Relaxed point defects in Ba3Sc2Zn2As2O5 (I4/mmm)

Each is one defect in a periodic cell, named by the atoms that it adds and removes. Nearby atoms may have rearranged, and its site needn't be the most stable one. Unless it was free, the lattice is the bulk crystal's, which may come from another functional.

One O vacancy (As18Ba27O44Sc18Zn18, charge +1, atomic moments summing to 0.4 μB), loosely relaxed in r2SCAN:
125
Lattice="12.5574 0 0 0 12.5574 0 6.2787 6.2787 14.2506" pbc="T T T"
O 4.17 0 0.001
O 12.555 0.06 0.024
Ba 6.278 2.092 0.011
O 12.555 4.121 0.024
O 4.17 4.185 0.001
O 8.385 4.186 0.002
Ba 6.278 6.271 0.007
Ba 6.278 10.471 0.007
O 8.385 12.557 0.001
Sc 4.18 4.179 1.981
Sc 8.378 4.179 1.982
Sc 12.558 4.32 1.987
Sc 4.177 8.372 1.978
Sc 8.38 8.372 1.979
Sc 12.558 8.371 1.968
Sc 12.557 12.422 1.987
Sc 4.179 12.565 1.981
Sc 8.378 12.565 1.982
O 6.279 4.192 2.227
O 4.167 6.271 2.246
O 8.392 6.271 2.247
O 12.559 6.293 2.245
O 6.279 8.372 2.237
O 4.167 10.474 2.246
O 8.391 10.474 2.246
O 12.558 10.451 2.246
O 6.279 12.553 2.227
O 4.196 2.094 2.255
O 8.363 2.094 2.256
O 2.05 4.12 2.271
O 10.508 4.121 2.272
O 2.088 8.372 2.255
O 10.47 8.372 2.255
O 2.05 12.624 2.271
O 10.507 12.622 2.271
Ba 2.115 2.094 4.014
Ba 6.279 2.095 3.962
Ba 10.445 2.093 4.013
Ba 2.113 6.287 3.979
Ba 6.279 6.279 3.955
Ba 10.447 6.287 3.98
Ba 2.113 10.457 3.979
Ba 6.278 10.468 3.955
Ba 10.445 10.457 3.979
As 4.197 4.196 5.649
As 8.371 4.194 5.647
As 12.558 4.183 5.633
As 4.194 8.374 5.645
As 8.369 8.375 5.643
As 12.558 8.372 5.641
As 4.194 12.56 5.648
As 8.367 12.559 5.647
As 12.557 12.555 5.629
Zn 6.286 4.189 7.128
Zn 10.468 4.186 7.131
Zn 14.651 4.184 7.125
Zn 4.188 6.286 7.132
Zn 8.368 6.287 7.126
Zn 12.552 6.278 7.125
Zn 6.283 8.37 7.126
Zn 10.465 8.368 7.126
Zn 14.651 8.366 7.124
Zn 4.187 10.467 7.125
Zn 8.364 10.466 7.123
Zn 12.55 10.463 7.127
Zn 10.466 12.547 7.126
Zn 14.649 12.548 7.121
Zn 6.283 12.556 7.127
Zn 12.552 14.648 7.124
Zn 4.191 14.657 7.13
Zn 8.366 14.656 7.128
As 6.28 6.279 8.609
As 10.462 6.277 8.606
As 14.646 6.274 8.602
As 6.276 10.463 8.607
As 10.457 10.46 8.605
As 14.647 10.46 8.601
As 10.46 14.645 8.601
As 14.648 14.644 8.598
As 6.279 14.651 8.611
Ba 8.367 8.369 10.281
Ba 12.555 8.37 10.289
Ba 16.742 8.369 10.281
Ba 8.365 12.55 10.284
Ba 16.744 12.55 10.284
Ba 12.555 12.551 10.285
Ba 8.366 16.746 10.284
Ba 12.555 16.744 10.285
Ba 16.744 16.746 10.284
O 8.369 6.277 12.011
O 12.555 6.277 12.005
O 16.741 6.277 12.011
O 6.276 8.369 11.99
O 10.457 8.37 12.008
O 14.652 8.37 12.009
O 8.369 10.463 12.01
O 12.555 10.463 12.006
O 16.741 10.462 12.011
O 6.275 12.549 12.026
O 10.456 12.555 12.007
O 14.652 12.556 12.007
O 8.371 14.648 12.01
O 12.555 14.648 11.99
O 16.739 14.648 12.01
O 6.275 16.747 12.026
O 10.456 16.741 12.008
O 14.652 16.741 12.008
Sc 6.276 6.286 12.281
Sc 10.468 6.277 12.265
Sc 14.643 6.277 12.265
Sc 6.276 10.453 12.28
Sc 10.467 10.463 12.264
Sc 14.643 10.463 12.265
Sc 6.276 14.648 12.262
Sc 10.475 14.648 12.257
Sc 14.636 14.648 12.257
Ba 8.411 8.371 14.2
Ba 16.702 8.372 14.202
Ba 8.402 12.578 14.19
Ba 16.711 12.578 14.191
O 6.277 14.649 14.244
O 10.455 14.649 14.245
O 14.658 14.649 14.245
Ba 8.402 16.721 14.19
Ba 16.711 16.721 14.19

One As vacancy (As17Ba27O45Sc18Zn18, charge +3), relaxed in r2SCAN:
125
Lattice="12.5574 0 0 0 12.5574 0 6.2787 6.2787 14.2506" pbc="T T T"
Ba 6.279 2.087 0.007
O 12.558 4.142 0.009
Ba 2.088 6.277 0.007
Ba 10.469 6.278 0.01
O 12.559 8.412 0.009
Ba 6.28 10.468 0.008
O 4.143 12.555 0.009
O 8.414 12.557 0.008
Sc 12.557 12.556 1.934
Sc 4.192 4.19 1.969
Sc 8.369 4.19 1.966
Sc 12.558 4.175 1.982
Sc 4.192 8.367 1.967
Sc 8.369 8.367 1.966
Sc 12.559 8.38 1.982
Sc 4.177 12.557 1.983
Sc 8.383 12.557 1.982
O 6.281 4.177 2.229
O 4.181 6.279 2.228
O 8.38 6.279 2.232
O 12.562 6.278 2.231
O 6.281 8.378 2.231
O 6.281 12.558 2.231
O 4.18 2.091 2.253
O 8.381 2.092 2.257
O 12.561 2.071 2.336
O 2.093 4.177 2.254
O 10.467 4.177 2.256
O 2.094 8.378 2.257
O 10.467 8.378 2.255
O 4.181 10.465 2.255
O 8.38 10.465 2.256
O 12.56 10.484 2.335
O 2.073 12.558 2.336
O 10.486 12.557 2.336
Ba 2.13 2.127 3.932
Ba 6.274 2.096 3.93
Ba 10.437 2.123 3.927
Ba 2.1 6.274 3.93
Ba 6.272 6.275 3.919
Ba 10.467 6.276 3.927
Ba 2.126 10.433 3.926
Ba 10.437 10.434 3.925
Ba 6.276 10.463 3.929
As 4.206 4.203 5.607
As 8.353 4.201 5.606
As 12.558 4.185 5.627
As 8.351 8.35 5.604
As 4.202 8.351 5.606
As 12.554 8.37 5.625
As 4.188 12.555 5.626
As 8.373 12.553 5.627
Zn 6.281 4.219 7.114
Zn 10.399 4.249 7.068
Zn 14.713 4.252 7.068
Zn 4.222 6.279 7.113
Zn 8.343 6.278 7.113
Zn 6.279 8.34 7.113
Zn 10.398 8.296 7.067
Zn 14.709 8.296 7.067
Zn 4.251 10.396 7.068
Zn 8.297 10.396 7.068
Zn 4.254 14.711 7.067
Zn 8.298 14.709 7.067
Zn 12.562 6.279 7.184
Zn 6.28 12.56 7.185
Zn 12.556 10.127 7.313
Zn 10.127 12.554 7.316
Zn 14.988 12.557 7.312
Zn 12.559 14.987 7.315
As 10.474 10.47 8.533
As 14.637 10.474 8.531
As 10.475 14.636 8.532
As 14.639 14.637 8.536
As 6.281 6.279 8.609
As 10.458 6.274 8.595
As 14.661 6.276 8.598
As 6.276 10.456 8.595
As 6.278 14.659 8.598
Ba 8.369 8.369 10.3
Ba 16.742 8.37 10.299
Ba 12.559 12.556 10.29
Ba 16.765 12.556 10.349
Ba 8.37 16.74 10.298
Ba 16.744 16.742 10.298
Ba 12.558 8.347 10.351
Ba 8.346 12.555 10.351
Ba 12.559 16.763 10.351
O 8.369 6.275 11.981
O 12.556 6.276 12.032
O 16.744 6.277 11.983
O 6.276 8.367 11.982
O 10.459 8.368 11.991
O 14.653 8.369 11.991
O 8.37 10.459 11.991
O 12.557 10.464 11.98
O 16.743 10.459 11.992
O 6.276 12.555 12.033
O 10.464 12.555 11.98
O 14.649 12.555 11.98
O 12.557 14.648 11.98
O 8.37 14.652 11.99
O 16.744 14.653 11.995
O 6.277 16.743 11.983
O 10.459 16.742 11.991
O 14.654 16.743 11.995
Sc 6.278 6.277 12.251
Sc 10.451 6.277 12.282
Sc 14.662 6.277 12.281
Sc 6.278 10.45 12.281
Sc 10.468 10.466 12.271
Sc 14.646 10.466 12.269
Sc 10.468 14.644 12.27
Sc 14.646 14.645 12.27
Sc 6.279 14.66 12.282
O 6.279 6.278 14.232
Ba 8.386 8.383 14.215
Ba 16.73 8.383 14.22
O 10.461 10.459 14.244
O 14.655 10.459 14.242
Ba 12.559 12.556 14.244
O 10.461 14.653 14.242
O 14.654 14.653 14.242
Ba 8.384 16.728 14.219
Ba 16.731 16.729 14.221

One As vacancy (As17Ba27O45Sc18Zn18, charge +1), relaxed in r2SCAN:
125
Lattice="12.5574 0 0 0 12.5574 0 6.2787 6.2787 14.2506" pbc="T T T"
O 4.163 0 0.001
Ba 6.28 2.09 0.004
O 0.002 4.161 0.002
O 4.182 4.181 0.004
O 8.376 4.182 0.004
Ba 2.092 6.278 0.002
Ba 6.279 6.277 0.01
Ba 10.468 6.278 0.004
O 0.001 8.394 0.002
O 4.184 8.373 0.003
O 8.376 8.374 0.004
Ba 6.279 10.465 0.005
O 8.396 12.556 0.001
Sc 12.56 12.557 1.921
Sc 4.188 4.186 1.986
Sc 8.373 4.186 1.986
Sc 12.56 4.18 1.984
Sc 4.189 8.37 1.985
Sc 8.373 8.371 1.986
Sc 12.559 8.377 1.983
Sc 4.182 12.558 1.983
Sc 8.379 12.557 1.983
O 12.561 6.279 2.241
O 6.281 12.558 2.241
O 4.184 2.091 2.257
O 8.379 2.09 2.255
O 12.56 2.074 2.291
O 2.093 4.181 2.257
O 6.281 4.181 2.251
O 10.469 4.182 2.254
O 4.184 6.279 2.252
O 8.379 6.279 2.251
O 2.092 8.376 2.256
O 6.281 8.375 2.251
O 10.469 8.375 2.257
O 4.185 10.467 2.255
O 8.378 10.467 2.258
O 12.56 10.483 2.291
O 2.076 12.557 2.291
O 10.485 12.557 2.29
Ba 2.104 2.103 3.949
Ba 10.458 2.106 3.947
Ba 2.107 10.455 3.948
Ba 10.456 10.454 3.949
Ba 6.28 2.088 3.961
Ba 2.088 6.278 3.962
Ba 6.281 6.277 3.963
Ba 10.472 6.277 3.962
Ba 6.278 10.471 3.96
As 4.184 4.184 5.646
As 8.376 4.182 5.645
As 4.184 8.375 5.645
As 8.374 8.373 5.647
As 12.56 4.11 5.657
As 12.558 8.445 5.655
As 4.112 12.558 5.658
As 8.445 12.556 5.655
Zn 6.28 4.184 7.12
Zn 10.469 4.181 7.119
Zn 14.647 4.179 7.118
Zn 4.184 6.279 7.121
Zn 8.366 6.277 7.119
Zn 12.56 6.283 7.149
Zn 6.278 8.365 7.119
Zn 10.467 8.365 7.118
Zn 14.648 8.365 7.117
Zn 4.182 10.468 7.12
Zn 8.367 10.467 7.118
Zn 12.553 10.594 7.109
Zn 14.519 12.547 7.111
Zn 6.286 12.56 7.148
Zn 10.595 12.551 7.108
Zn 12.548 14.515 7.111
Zn 4.18 14.647 7.117
Zn 8.367 14.648 7.117
As 6.277 6.276 8.602
As 10.468 6.275 8.593
As 14.646 6.274 8.597
As 6.277 10.467 8.595
As 10.48 10.478 8.57
As 14.628 10.476 8.574
As 6.275 14.645 8.597
As 10.476 14.627 8.573
As 14.626 14.625 8.57
Ba 8.376 8.373 10.283
Ba 12.559 8.368 10.294
Ba 16.738 8.372 10.284
Ba 8.371 12.556 10.295
Ba 12.558 12.556 10.315
Ba 16.74 12.555 10.293
Ba 8.376 16.737 10.285
Ba 12.557 16.739 10.291
Ba 16.735 16.735 10.285
O 8.373 6.277 11.977
O 12.557 6.275 12.012
O 16.742 6.277 11.979
O 6.277 8.371 11.977
O 10.461 8.371 11.997
O 14.652 8.37 11.998
O 8.372 10.46 11.996
O 12.557 10.461 12.003
O 16.742 10.46 11.998
O 6.276 12.555 12.012
O 10.463 12.555 12.003
O 14.65 12.555 12.004
O 12.557 14.649 12.003
O 8.372 14.651 11.998
O 16.742 14.65 11.998
O 6.277 16.739 11.978
O 10.462 16.739 11.998
O 14.651 16.74 11.998
Sc 6.279 6.277 12.232
Sc 10.464 6.276 12.267
Sc 14.65 6.276 12.267
Sc 6.279 10.462 12.268
Sc 10.467 10.465 12.275
Sc 14.648 10.464 12.275
Sc 6.279 14.648 12.267
Sc 10.466 14.646 12.275
Sc 14.648 14.646 12.275
O 6.279 6.277 14.216
Ba 8.383 8.38 14.224
Ba 16.734 8.382 14.222
Ba 8.384 16.731 14.22
Ba 16.734 16.731 14.224

One As vacancy (As17Ba27O45Sc18Zn18, charge -1), relaxed in r2SCAN:
125
Lattice="12.5574 0 0 0 12.5574 0 6.2787 6.2787 14.2506" pbc="T T T"
O 8.392 0.025 0.011
Ba 6.267 2.09 0.007
O 8.38 4.175 0.016
O 12.533 4.163 0.01
Ba 2.092 6.266 0.006
Ba 10.466 6.289 0.006
O 0.026 8.391 0.01
O 4.179 8.377 0.016
Ba 6.29 10.464 0.006
O 4.164 12.531 0.01
Sc 12.558 12.556 1.938
Sc 4.192 4.19 1.978
Sc 8.376 4.182 2.005
Sc 12.555 4.181 1.997
Sc 4.184 8.373 2.004
Sc 8.367 8.365 1.978
Sc 12.563 8.374 1.997
Sc 4.183 12.553 1.996
Sc 8.376 12.561 1.997
O 4.196 2.094 2.227
O 2.096 4.193 2.226
O 6.281 4.186 2.25
O 8.373 6.277 2.249
O 12.56 6.278 2.237
O 10.465 8.362 2.226
O 8.366 10.463 2.226
O 6.28 12.557 2.237
O 8.386 2.091 2.279
O 12.559 2.074 2.295
O 10.468 4.173 2.277
O 4.189 6.279 2.251
O 2.093 8.383 2.278
O 6.279 8.37 2.251
O 4.177 10.466 2.277
O 12.561 10.481 2.296
O 2.077 12.556 2.296
O 10.484 12.558 2.295
Ba 2.119 2.117 3.968
Ba 6.282 2.091 3.989
Ba 10.479 2.08 4.007
Ba 2.092 6.28 3.989
Ba 6.28 6.278 3.982
Ba 10.467 6.276 3.989
Ba 10.443 10.441 3.968
Ba 2.082 10.477 4.007
Ba 6.277 10.465 3.989
As 8.378 4.181 5.643
As 12.587 4.166 5.633
As 4.181 8.375 5.643
As 12.531 8.388 5.636
As 8.392 12.529 5.634
As 4.171 12.584 5.635
As 4.175 4.173 5.68
As 8.381 8.38 5.676
Zn 12.392 10.646 6.941
Zn 10.646 12.391 6.943
Zn 14.477 12.728 6.943
Zn 12.729 14.468 6.941
Zn 10.514 4.139 7.105
Zn 6.285 4.17 7.12
Zn 4.172 6.284 7.12
Zn 8.379 6.275 7.121
Zn 12.549 6.275 7.089
Zn 6.276 8.377 7.122
Zn 14.597 8.419 7.109
Zn 4.142 10.51 7.106
Zn 6.279 12.548 7.09
Zn 8.421 14.596 7.109
Zn 14.627 4.164 7.186
Zn 10.488 8.39 7.183
Zn 8.39 10.487 7.183
Zn 4.165 14.627 7.187
As 14.542 10.574 8.439
As 10.575 14.542 8.442
As 10.467 6.233 8.596
As 6.277 6.275 8.603
As 14.638 6.321 8.591
As 6.234 10.467 8.596
As 6.322 14.637 8.592
As 10.397 10.397 8.733
As 14.719 14.72 8.737
Ba 8.353 8.352 10.281
Ba 12.547 8.379 10.27
Ba 16.718 8.39 10.265
Ba 8.381 12.546 10.27
Ba 12.557 12.554 10.261
Ba 16.733 12.563 10.271
Ba 8.393 16.716 10.265
Ba 12.565 16.732 10.27
Ba 16.761 16.759 10.282
O 8.372 6.262 11.996
O 12.556 6.276 12.017
O 16.74 6.289 11.998
O 6.263 8.37 11.997
O 10.456 8.356 12.042
O 14.647 8.381 11.992
O 8.357 10.455 12.042
O 12.558 10.462 12.007
O 16.73 10.464 11.992
O 6.277 12.554 12.018
O 10.462 12.556 12.007
O 14.649 12.553 12.008
O 8.383 14.646 11.994
O 12.555 14.649 12.007
O 16.756 14.654 12.042
O 6.29 16.738 11.997
O 10.464 16.729 11.993
O 14.655 16.754 12.043
Sc 6.277 6.276 12.244
Sc 10.461 10.459 12.249
Sc 14.652 14.651 12.25
Sc 10.465 6.267 12.272
Sc 14.648 6.285 12.273
Sc 6.269 10.463 12.273
Sc 14.642 10.47 12.285
Sc 6.287 14.646 12.273
Sc 10.472 14.639 12.285
O 6.278 6.277 14.229
Ba 8.388 8.386 14.233
Ba 16.736 8.378 14.239
O 10.471 10.471 14.245
Ba 12.558 12.555 14.245
O 14.642 14.642 14.246
Ba 8.381 16.733 14.238
Ba 16.727 16.725 14.233

One As vacancy (As17Ba27O45Sc18Zn18, charge +2, atomic moments summing to 0.3 μB), loosely relaxed in r2SCAN:
125
Lattice="12.5574 0 0 0 12.5574 0 6.2787 6.2787 14.2506" pbc="T T T"
Ba 6.278 2.087 0.008
O 4.18 4.179 -0.001
O 8.374 4.179 0.001
O 12.557 4.154 0.004
Ba 2.089 6.276 0.007
Ba 6.278 6.275 0
Ba 10.467 6.276 0.006
O 4.181 8.373 0
O 8.374 8.373 0.002
O 12.557 8.397 0.005
Ba 6.278 10.465 0.005
O 4.156 12.555 0.004
O 8.399 12.555 0.005
Sc 12.557 12.555 1.926
Sc 4.186 4.184 1.978
Sc 8.372 4.184 1.98
Sc 12.558 4.175 1.981
Sc 4.186 8.369 1.979
Sc 8.371 8.369 1.982
Sc 12.558 8.377 1.982
Sc 4.177 12.556 1.981
Sc 8.379 12.556 1.982
O 6.279 4.181 2.242
O 4.184 6.277 2.242
O 8.377 6.277 2.242
O 12.558 6.277 2.24
O 6.279 8.374 2.242
O 6.279 12.555 2.239
O 4.181 2.088 2.258
O 8.379 2.088 2.258
O 12.558 2.071 2.309
O 2.09 4.178 2.259
O 10.468 4.179 2.258
O 2.09 8.376 2.258
O 10.468 8.374 2.258
O 4.182 10.466 2.258
O 8.377 10.466 2.258
O 12.557 10.482 2.306
O 2.073 12.555 2.307
O 10.484 12.554 2.306
Ba 2.108 2.105 3.944
Ba 6.28 2.094 3.942
Ba 10.45 2.108 3.943
Ba 2.097 6.279 3.942
Ba 6.282 6.279 3.946
Ba 10.459 6.278 3.944
Ba 2.109 10.448 3.943
Ba 10.448 10.446 3.943
Ba 6.279 10.458 3.944
As 4.196 4.193 5.627
As 8.365 4.189 5.627
As 12.561 4.156 5.641
As 4.189 8.364 5.627
As 8.364 8.363 5.624
As 12.557 8.408 5.638
As 4.158 12.558 5.642
As 8.409 12.555 5.638
Zn 6.282 4.198 7.126
Zn 10.442 4.231 7.08
Zn 14.679 4.225 7.082
Zn 4.201 6.282 7.124
Zn 8.356 6.278 7.118
Zn 10.44 8.341 7.08
Zn 14.674 8.337 7.086
Zn 6.278 8.355 7.117
Zn 4.232 10.441 7.081
Zn 8.342 10.439 7.08
Zn 4.226 14.675 7.084
Zn 8.338 14.673 7.085
Zn 12.564 6.289 7.175
Zn 12.564 10.354 7.208
Zn 6.29 12.563 7.175
Zn 10.353 12.56 7.211
Zn 14.776 12.552 7.222
Zn 12.556 14.777 7.224
As 10.483 10.479 8.549
As 10.475 14.637 8.549
As 14.637 14.634 8.549
As 6.278 6.277 8.608
As 10.463 6.281 8.591
As 14.654 6.277 8.598
As 6.283 10.461 8.592
As 14.639 10.473 8.551
As 6.279 14.651 8.599
Ba 8.369 8.367 10.286
Ba 12.555 8.358 10.317
Ba 16.745 8.367 10.287
Ba 8.36 12.553 10.317
Ba 12.556 12.554 10.301
Ba 16.754 12.552 10.318
Ba 8.37 16.744 10.287
Ba 16.744 16.742 10.291
Ba 12.554 16.753 10.318
O 8.37 6.275 11.982
O 12.556 6.276 12.018
O 16.741 6.276 11.983
O 6.276 8.368 11.981
O 10.458 8.369 11.992
O 14.651 8.369 11.993
O 8.371 10.458 11.992
O 12.556 10.459 11.992
O 16.74 10.457 11.994
O 6.276 12.554 12.018
O 10.46 12.554 11.992
O 14.649 12.554 11.991
O 12.556 14.649 11.99
O 8.371 14.65 11.992
O 16.74 14.65 11.995
O 6.277 16.739 11.982
O 10.458 16.738 11.993
O 14.651 16.738 11.994
Sc 6.276 6.275 12.242
Sc 10.458 6.275 12.274
Sc 14.653 6.275 12.275
Sc 6.277 10.456 12.274
Sc 10.466 10.465 12.275
Sc 14.645 10.465 12.276
Sc 10.467 14.643 12.276
Sc 14.645 14.643 12.279
Sc 6.277 14.652 12.275
O 6.277 6.276 14.223
Ba 8.382 8.379 14.23
Ba 16.731 8.38 14.231
Ba 8.382 16.729 14.229
Ba 16.732 16.729 14.231

One Ba vacancy (As18Ba26O45Sc18Zn18, charge -2), relaxed in r2SCAN:
125
Lattice="12.5574 0 0 0 12.5574 0 6.2787 6.2787 14.2506" pbc="T T T"
O 4.075 4.078 0
Ba 10.41 6.281 -0.001
Sc 8.332 4.225 1.946
Sc 4.223 8.334 1.947
Sc 8.332 8.333 1.944
Sc 4.225 4.227 1.95
Sc 12.557 4.194 1.977
Sc 12.556 8.367 1.976
Sc 4.192 12.559 1.979
Sc 8.365 12.558 1.976
Sc 12.557 12.559 1.974
O 12.559 2.096 2.25
O 2.093 12.559 2.249
O 4.186 2.094 2.255
O 8.372 2.092 2.256
O 6.279 4.128 2.324
O 2.091 4.187 2.255
O 10.466 4.187 2.256
O 4.128 6.281 2.322
O 8.426 6.279 2.316
O 12.559 6.281 2.252
O 2.09 8.375 2.256
O 6.277 8.428 2.313
O 10.465 8.374 2.255
O 4.185 10.468 2.254
O 8.372 10.466 2.256
O 12.559 10.466 2.25
O 6.279 12.561 2.252
O 10.464 12.559 2.25
Ba 2.108 2.106 3.938
Ba 10.453 2.107 3.936
Ba 6.275 6.28 3.885
Ba 2.106 10.457 3.939
Ba 10.454 10.456 3.937
Ba 6.275 2.089 3.963
Ba 2.088 6.279 3.961
Ba 10.471 6.28 3.956
Ba 6.274 10.472 3.957
As 12.559 4.185 5.646
As 8.37 8.371 5.649
As 12.56 8.377 5.648
As 4.183 12.561 5.645
As 8.375 12.56 5.647
As 12.555 12.557 5.625
As 4.194 4.195 5.654
As 8.37 4.195 5.652
As 4.19 8.37 5.65
Zn 6.283 4.191 7.128
Zn 10.463 4.179 7.12
Zn 14.655 4.18 7.124
Zn 4.19 6.285 7.128
Zn 8.365 6.282 7.124
Zn 12.555 6.28 7.123
Zn 6.28 8.365 7.123
Zn 10.464 8.371 7.123
Zn 14.656 8.372 7.127
Zn 4.179 10.464 7.12
Zn 8.37 10.465 7.124
Zn 12.553 10.47 7.123
Zn 6.279 12.556 7.124
Zn 10.469 12.553 7.122
Zn 14.642 12.551 7.119
Zn 12.551 14.644 7.118
Zn 4.179 14.655 7.123
Zn 8.371 14.656 7.128
As 6.279 6.28 8.621
As 10.459 6.278 8.6
As 14.65 6.278 8.603
As 6.276 10.461 8.6
As 10.465 10.466 8.596
As 14.642 10.466 8.597
As 10.465 14.644 8.595
As 14.639 14.641 8.594
As 6.274 14.652 8.604
Ba 8.378 8.384 10.308
Ba 12.558 8.365 10.287
Ba 16.73 8.383 10.306
Ba 8.363 12.558 10.288
Ba 16.748 12.556 10.284
Ba 8.378 16.731 10.308
Ba 12.558 16.746 10.285
Ba 16.728 16.729 10.306
Ba 12.559 12.556 10.358
O 12.556 10.41 11.929
O 10.407 12.559 11.929
O 14.706 12.558 11.923
O 12.555 14.709 11.922
O 8.37 6.279 11.994
O 12.554 6.279 11.992
O 16.74 6.278 11.994
O 6.275 8.371 11.994
O 10.462 8.371 11.988
O 14.649 8.371 11.989
O 8.369 10.466 11.99
O 16.742 10.464 11.989
O 6.275 12.558 11.994
O 8.368 14.651 11.989
O 16.742 14.652 11.989
O 6.274 16.743 11.995
O 10.46 16.746 11.989
O 14.648 16.745 11.989
Sc 6.277 6.279 12.27
Sc 10.469 6.28 12.269
Sc 14.641 6.279 12.267
Sc 6.277 10.471 12.266
Sc 10.502 10.505 12.301
Sc 14.61 10.505 12.298
Sc 6.277 14.645 12.266
Sc 10.501 14.614 12.298
Sc 14.609 14.613 12.294
O 6.278 6.279 14.247
O 10.467 6.281 14.249
O 14.644 6.28 14.247
Ba 8.388 8.391 14.246
Ba 12.556 8.428 14.245
Ba 16.725 8.389 14.249
O 14.76 10.356 14.247
O 6.276 10.471 14.247
Ba 8.424 12.559 14.247
O 6.278 14.647 14.247
O 10.353 14.762 14.247
O 14.757 14.761 14.245
Ba 8.387 16.727 14.246
Ba 12.556 16.694 14.247
Ba 16.725 16.727 14.249

One Zn vacancy (As18Ba27O45Sc18Zn17, charge -2), loosely relaxed in r2SCAN:
125
Lattice="12.5574 0 0 0 12.5574 0 6.2787 6.2787 14.2506" pbc="T T T"
O 12.558 0.009 0.006
Ba 2.092 2.092 0.013
Ba 6.28 2.091 -0.001
Ba 10.466 2.092 0.011
O 4.192 4.18 -0.001
O 12.558 4.175 0.005
O -0.001 8.372 0
Sc 4.189 4.183 1.986
Sc 8.375 4.183 1.984
Sc 12.56 4.189 2
Sc 4.192 8.372 1.979
Sc 8.37 8.373 1.976
Sc 12.559 8.372 1.985
Sc 4.189 12.562 1.984
Sc 8.375 12.562 1.984
Sc 12.561 12.556 2
O 4.188 2.094 2.249
O 8.378 2.095 2.249
O 12.561 2.094 2.239
O 2.098 4.191 2.238
O 10.465 4.188 2.238
O 4.191 6.278 2.243
O 8.372 6.279 2.245
O 12.563 6.283 2.215
O 2.099 8.372 2.235
O 10.463 8.372 2.236
O 4.194 10.468 2.24
O 8.369 10.467 2.243
O 12.561 10.462 2.215
O 2.099 12.556 2.238
O 10.465 12.557 2.239
O 6.282 4.183 2.251
O 6.281 8.374 2.256
O 6.282 12.562 2.251
Ba 2.069 2.096 4.008
Ba 6.28 2.094 3.989
Ba 10.498 2.095 4.011
Ba 2.089 6.282 3.986
Ba 6.276 6.273 3.98
Ba 10.48 6.275 3.982
Ba 2.091 10.465 3.98
Ba 6.274 10.473 3.982
Ba 10.476 10.469 3.98
As 12.558 4.234 5.58
As 12.556 8.374 5.62
As 12.556 12.52 5.585
As 4.179 4.172 5.667
As 8.384 4.173 5.664
As 4.19 8.37 5.652
As 8.372 8.368 5.652
As 4.18 12.566 5.665
As 8.387 12.568 5.667
Zn 12.567 6.257 7.034
Zn 12.568 10.489 7.028
Zn 10.618 4.033 7.128
Zn 14.499 4.03 7.124
Zn 6.281 4.168 7.115
Zn 4.161 6.243 7.122
Zn 8.411 6.24 7.122
Zn 6.281 8.369 7.123
Zn 10.484 8.371 7.132
Zn 14.631 8.364 7.125
Zn 4.159 10.492 7.126
Zn 8.409 10.491 7.125
Zn 6.283 12.58 7.12
Zn 10.619 12.703 7.13
Zn 14.506 12.702 7.126
Zn 4.163 14.643 7.213
Zn 8.395 14.644 7.209
As 6.285 6.283 8.596
As 10.478 6.271 8.582
As 14.643 6.266 8.582
As 6.283 10.463 8.595
As 10.485 10.473 8.58
As 14.636 10.47 8.577
As 6.279 14.653 8.62
As 10.421 14.644 8.661
As 14.692 14.643 8.665
Ba 12.558 12.581 10.234
Ba 12.564 16.716 10.233
Ba 8.376 8.374 10.264
Ba 12.56 8.37 10.258
Ba 16.736 8.371 10.264
Ba 8.377 12.557 10.27
Ba 16.739 12.562 10.268
Ba 8.375 16.736 10.272
Ba 16.734 16.737 10.269
O 8.374 6.285 12.005
O 12.558 6.276 11.996
O 16.743 6.284 12.005
O 6.276 8.37 11.99
O 10.466 8.37 11.996
O 14.645 8.371 11.997
O 8.372 10.456 12.005
O 12.555 10.465 11.998
O 16.74 10.457 12.006
O 6.277 12.552 12.01
O 10.465 12.553 12.008
O 14.648 12.555 12.009
O 8.369 14.648 12.03
O 12.557 14.648 12.005
O 16.747 14.649 12.032
O 6.275 16.745 12.012
O 10.465 16.743 12.01
O 14.649 16.745 12.009
Sc 10.462 14.648 12.25
Sc 14.653 14.651 12.247
Sc 6.28 6.281 12.272
Sc 10.47 6.276 12.262
Sc 14.647 6.277 12.262
Sc 6.278 10.46 12.271
Sc 10.467 10.464 12.263
Sc 14.645 10.465 12.262
Sc 6.28 14.649 12.266
O 10.47 6.283 14.248
O 14.646 6.283 14.249
O 14.646 10.459 14.248
Ba 8.372 12.559 14.245
Ba 12.559 12.558 14.236
Ba 16.745 12.556 14.247
O 10.476 14.65 14.244
O 14.642 14.65 14.242
Ba 8.372 16.742 14.246
Ba 12.56 16.743 14.234
Ba 16.742 16.743 14.248
